Relaxed structures: SrSnO3/SrTiO3 on AgTaO3(001)

Each layer is strained to the substrate's lattice, and an alloy is one ordered cell. In a superlattice, the layers' middles were held while the interfaces relaxed.

A superlattice of the two layers (O72Sn11Sr24Ti13), relaxed in r2SCAN:
120
Lattice="5.554 0 0 0 5.554 0 0 -0.0015 48.2582" pbc="T T T"
O 1.201 1.645 0.027
O 1.646 4.353 0.029
O 3.905 1.196 0.104
Ti 2.783 2.774 0.083
O 4.357 3.903 0.106
Sn 5.553 5.551 0.073
O 0.045 0.002 2.118
Sr 0.008 2.766 2.071
O 2.737 2.778 2.071
Sr 2.773 5.544 2.07
O 1.721 1.054 4.19
O 4.493 1.711 4.156
Sn 2.775 2.772 4.168
O 1.058 3.83 4.189
O 3.84 4.488 4.155
Sn 0.003 5.55 4.19
O 5.541 0 6.268
O 2.791 2.778 6.263
Sr 5.55 2.77 6.263
Sr 2.782 5.546 6.263
Sn 0 -0.001 8.353
O 3.839 1.061 8.354
O 1.062 1.715 8.352
Sn 2.777 2.776 8.353
O 4.492 3.838 8.354
O 1.715 4.492 8.352
O 0.002 -0.001 10.441
Sr 2.777 -0.001 10.441
Sr 0 2.776 10.441
O 2.775 2.776 10.441
Sn 0 -0.001 12.529
O 1.715 1.061 12.53
O 4.492 1.715 12.528
Sn 2.777 2.776 12.529
O 1.062 3.838 12.53
O 3.839 4.492 12.528
Sr 2.777 -0.001 14.617
O 5.552 -0.001 14.617
Sr 0 2.776 14.617
O 2.779 2.776 14.617
Sn 0.002 0 16.705
O 3.84 1.063 16.715
O 1.06 1.717 16.697
Sn 2.775 2.777 16.705
O 4.491 3.84 16.715
O 1.718 4.494 16.697
Sr 2.772 0.006 18.797
Sr 0.006 2.783 18.797
O 2.746 2.773 18.793
O 0.031 5.549 18.793
O 1.717 1.058 20.923
O 4.499 1.72 20.858
Sn 2.78 2.776 20.878
O 1.06 3.835 20.923
O 3.832 4.497 20.859
Sn 5.551 5.553 20.878
O 5.492 -0.001 22.961
O 2.839 2.776 22.961
Sr 5.55 2.768 23.011
Sr 2.783 5.544 23.011
O 1.334 1.44 24.869
Ti 2.776 2.768 24.908
O 1.442 4.217 24.869
Ti 0.006 5.545 24.908
O 4.11 1.331 24.971
O 4.22 4.107 24.971
Sr 0.003 2.77 26.866
O 2.686 2.774 26.858
Sr 2.776 5.547 26.866
O 0.091 5.551 26.858
O 4.187 1.406 28.731
O 4.144 4.183 28.731
Ti 2.781 2.773 28.804
Ti 5.551 5.55 28.804
O 1.41 1.363 28.88
O 1.367 4.14 28.88
Sr 0.002 2.772 30.751
O 2.898 2.775 30.751
Sr 2.776 5.549 30.751
O 5.433 5.552 30.751
O 1.387 1.388 32.603
O 1.39 4.165 32.603
Ti 0 -0.001 32.696
Ti 2.777 2.776 32.696
O 4.164 1.386 32.789
O 4.167 4.163 32.789
O 0.132 -0.001 34.641
O 2.645 2.776 34.641
Sr 5.553 2.775 34.641
Sr 2.778 5.552 34.641
O 4.164 1.386 36.494
O 4.167 4.163 36.494
Ti 0 -0.001 36.587
Ti 2.777 2.776 36.587
O 1.387 1.388 36.679
O 1.39 4.165 36.679
Sr 2.776 -0.001 38.532
O 5.422 -0.002 38.532
Sr 0.001 2.776 38.532
O 2.909 2.775 38.532
O 1.372 1.403 40.394
O 1.403 4.182 40.395
Ti 5.551 0 40.47
Ti 2.78 2.777 40.485
O 4.151 1.372 40.559
O 4.182 4.151 40.559
O 0.103 -0.001 42.422
Sr 2.776 0.003 42.417
Sr 0.002 2.78 42.417
O 2.674 2.775 42.422
O 4.217 1.441 44.303
O 4.114 4.215 44.303
Ti 0.005 -0.001 44.353
O 1.442 1.337 44.424
Ti 2.775 2.776 44.39
O 1.339 4.113 44.423
Sr 2.781 0.001 46.283
O 5.476 -0.002 46.294
O 2.847 2.776 46.336
Sr 5.55 2.778 46.283
